Relaxed structures: R-3m NaErS2(0001) on Pnma SrZnO2(001)

6 cells of NaErS2(0001) on 4 of SrZnO2(001), with [1-100] along [1-10]; the film is strained by −1.4% and −1.7% in the plane and +1.2% along its normal. The learned potential PET-MAD placed the film on the substrate, for up to three pairs of terminations. DFT then relaxed up to 6 Å on each side of the interface, with the rest of the substrate held and the rest of the film rigid, and the same atoms of each slab alone.

The interface (18 Er, 18 Na, 64 O, 36 S, 32 Sr and 32 Zn atoms), relaxed in r2SCAN+rVV10:
200
Lattice="3.3329 5.7911 0 -9.9988 5.7911 0 0 0 56" pbc="T T F"
O -7.498 4.408 6.833
O -4.165 4.408 6.833
O -0.833 4.408 6.833
O 2.5 4.408 6.833
Zn -5.832 3.937 7.531
Zn -2.499 3.937 7.531
Zn 0.834 3.937 7.531
Zn -5.832 9.729 7.531
Sr -0.833 0.884 7.786
Sr -7.499 6.675 7.786
Sr -4.166 6.675 7.786
Sr -0.833 6.675 7.786
O -2.501 2.442 8.832
O 0.832 2.442 8.832
O -5.834 8.233 8.832
O -2.501 8.233 8.832
O -9.167 5.423 9.156
O -5.834 5.423 9.156
O -2.501 5.423 9.156
O 0.832 5.423 9.156
Sr -4.166 3.903 10.27
Sr -0.833 3.903 10.27
Sr -7.499 9.694 10.27
Sr -4.166 9.694 10.27
Zn -9.165 6.896 10.393
Zn -5.832 6.896 10.393
Zn -2.499 6.896 10.393
Zn 0.834 6.896 10.393
O -0.832 1.493 11.37
O -7.498 7.284 11.37
O -4.165 7.284 11.37
O -0.832 7.284 11.37
O -5.833 4.286 12.257
O -2.5 4.286 12.257
O 0.833 4.286 12.257
O -5.833 10.077 12.257
Sr -2.5 1.783 13.289
Sr 0.833 1.783 13.289
Zn -7.499 4.606 13.274
Zn -4.166 4.606 13.274
Zn -0.833 4.606 13.274
Zn 2.5 4.606 13.274
Sr -5.833 7.574 13.289
Sr -2.5 7.574 13.289
O -7.499 6.081 14.544
O -4.166 6.081 14.544
O -0.833 6.081 14.544
O 2.5 6.081 14.544
O -4.166 3.185 14.716
O -0.833 3.185 14.716
O -7.499 8.976 14.716
O -4.166 8.976 14.716
Zn -0.833 1.711 15.986
Sr -5.833 4.679 15.971
Sr -2.5 4.679 15.971
Sr 0.833 4.679 15.971
Zn -7.499 7.502 15.986
Zn -4.166 7.502 15.986
Zn -0.833 7.502 15.986
Sr -5.833 10.47 15.971
O -9.165 7.182 17.003
O -5.833 7.182 17.003
O -2.5 7.182 17.003
O 0.833 7.182 17.003
O -7.499 4.4 17.916
O -4.166 4.4 17.916
O -0.833 4.4 17.916
O 2.5 4.4 17.916
Sr -0.833 1.112 18.948
Zn -5.833 4.08 18.933
Zn -2.5 4.08 18.933
Zn 0.833 4.08 18.933
Sr -7.499 6.903 18.948
Sr -4.166 6.903 18.948
Sr -0.833 6.903 18.948
Zn -5.833 9.871 18.933
O -2.5 2.606 20.203
O 0.833 2.606 20.203
O -5.833 8.397 20.203
O -2.5 8.397 20.203
O -9.165 5.501 20.375
O -5.833 5.501 20.375
O -2.5 5.501 20.375
O 0.833 5.501 20.375
Sr -4.166 4.008 21.63
Sr -0.833 4.008 21.63
Zn -9.165 6.976 21.645
Zn -5.833 6.976 21.645
Zn -2.5 6.976 21.645
Zn 0.833 6.976 21.645
Sr -7.499 9.799 21.63
Sr -4.166 9.799 21.63
O -0.833 1.505 22.662
O -7.499 7.296 22.662
O -4.166 7.296 22.662
O -0.833 7.296 22.662
O -2.477 4.289 23.548
O -5.83 10.07 23.526
O -5.804 4.297 23.587
O 0.828 4.3 23.561
Zn -7.508 4.672 24.513
Zn 2.511 4.707 24.508
Sr -2.479 1.891 24.636
Sr 0.84 1.886 24.577
Zn -4.11 4.714 24.555
Zn -0.837 4.699 24.56
Sr -5.802 7.657 24.597
Sr -2.482 7.697 24.667
O -7.493 6.149 25.726
O -4.127 6.174 25.825
O -0.829 6.165 25.814
O 2.541 6.156 25.765
O -7.494 9.151 26.032
O -4.067 3.4 26.099
O -0.832 3.372 26.128
O -4.204 9.139 26.075
Sr -5.828 4.835 27.146
Sr 0.854 4.809 27.205
Zn -7.49 7.597 27.168
Sr -5.832 10.62 27.208
Zn -0.739 1.809 27.303
Sr -2.467 4.995 27.316
Zn -0.722 7.656 27.308
Zn -4.227 7.64 27.405
O 0.914 7.093 28.007
O -2.455 7.473 28.011
O -9.083 7.115 28.067
O -5.894 7.11 28.053
Na -7.484 6.991 29.8
Na -2.053 8.472 29.984
Na -1.855 1.113 30.072
S 0.256 4.847 31.251
S -6.428 4.857 31.276
S -3.095 2.98 31.35
S -3.121 6.71 31.437
S -6.402 8.747 31.394
S 0.331 0.996 31.451
Er -0.828 2.953 32.866
Er -4.208 4.854 32.899
Er 2.494 4.851 32.862
Er -0.868 6.76 32.872
Er -4.201 8.705 32.853
Er -7.496 6.802 32.984
S 1.365 2.952 34.427
S -1.953 4.845 34.405
S -5.28 6.783 34.444
S 1.369 6.8 34.372
S -1.968 8.705 34.396
S -5.284 10.634 34.424
Na 0.267 0.996 36.204
Na -3.065 2.927 36.204
Na -6.399 4.857 36.204
Na 0.267 4.857 36.204
Na -3.065 6.787 36.204
Na -6.399 8.718 36.204
S -0.845 2.925 37.995
S -4.178 4.856 37.995
S 2.488 4.856 37.995
S -7.511 6.786 37.995
S -0.845 6.786 37.995
S -4.178 8.716 37.995
Er 1.379 2.926 39.517
Er -1.954 4.857 39.517
Er -5.287 6.787 39.517
Er 1.379 6.787 39.517
Er -1.954 8.718 39.517
Er -5.287 10.648 39.517
S 0.268 0.996 41.04
S -3.065 2.927 41.04
S -6.397 4.857 41.04
S 0.268 4.857 41.04
S -3.065 6.787 41.04
S -6.397 8.718 41.04
Na -0.844 2.927 42.83
Na -4.176 4.857 42.83
Na 2.489 4.857 42.83
Na -7.509 6.787 42.83
Na -0.844 6.787 42.83
Na -4.176 8.718 42.83
S 1.387 2.941 44.615
S -1.946 4.871 44.615
S -5.279 6.802 44.615
S 1.369 6.771 44.622
S -1.964 8.701 44.622
S -5.297 10.632 44.622
Er 0.277 1.011 46.151
Er -3.055 2.941 46.151
Er 0.259 4.838 46.192
Er -6.388 4.871 46.151
Er -3.074 6.768 46.192
Er -6.407 8.699 46.192
S -0.84 2.929 47.707
S -4.173 4.859 47.707
S -7.506 6.79 47.707
S 2.492 4.858 47.75
S -0.841 6.788 47.75
S -4.174 8.718 47.75
Na 1.399 6.811 49.136
Na -1.934 8.741 49.136
Na -5.267 10.672 49.136

The strained slab of R-3m NaErS2(0001) alone (18 Er, 18 Na and 36 S atoms), relaxed in r2SCAN+rVV10:
72
Lattice="3.3329 5.7911 0 -9.9988 5.7911 0 0 0 33.6" pbc="T T F"
Na -7.389 6.882 7.161
Na 1.498 6.75 7.31
Na -1.96 8.753 7.31
S 0.392 1.007 8.715
S -2.996 2.941 8.665
S -6.36 4.916 8.716
S 0.339 4.862 8.714
S -3.006 6.799 8.715
S -6.341 8.71 8.757
Er -0.759 2.959 10.21
Er -4.096 4.891 10.21
Er 2.561 4.853 10.217
Er -0.782 6.785 10.234
Er -4.121 8.723 10.22
Er -7.43 6.816 10.367
S -1.887 4.862 11.746
S 1.462 6.814 11.736
S -1.876 8.748 11.736
S 1.43 2.96 11.788
S -5.188 6.793 11.789
S -5.225 10.646 11.784
Na 0.342 1.013 13.563
Na -2.991 2.943 13.563
Na -6.324 4.874 13.563
Na 0.342 4.874 13.563
Na -2.991 6.804 13.563
Na -6.324 8.734 13.563
S -0.77 2.942 15.353
S -4.103 4.872 15.353
S 2.563 4.872 15.353
S -7.436 6.803 15.353
S -0.77 6.803 15.353
S -4.103 8.733 15.353
Er 1.454 2.943 16.876
Er -1.879 4.873 16.876
Er -5.212 6.804 16.876
Er 1.454 6.804 16.876
Er -1.879 8.734 16.876
Er -5.212 10.665 16.876
S 0.343 1.013 18.399
S -2.99 2.943 18.399
S -6.323 4.874 18.399
S 0.343 4.874 18.399
S -2.99 6.804 18.399
S -6.323 8.734 18.399
Na -0.769 2.943 20.189
Na -4.102 4.874 20.189
Na 2.564 4.874 20.189
Na -7.435 6.804 20.189
Na -0.769 6.804 20.189
Na -4.102 8.734 20.189
S 1.462 2.958 21.974
S -1.871 4.888 21.974
S -5.204 6.818 21.974
S 1.444 6.787 21.981
S -1.889 8.718 21.981
S -5.222 10.648 21.981
Er 0.352 1.027 23.51
Er -2.981 2.958 23.51
Er -6.314 4.888 23.51
Er 0.334 4.855 23.55
Er -2.999 6.785 23.55
Er -6.332 8.715 23.55
S -0.765 2.946 25.066
S -4.098 4.876 25.066
S 2.567 4.874 25.109
S -7.431 6.806 25.066
S -0.766 6.805 25.109
S -4.099 8.735 25.109
Na 1.474 6.828 26.495
Na -1.859 8.758 26.495
Na -5.192 10.688 26.495
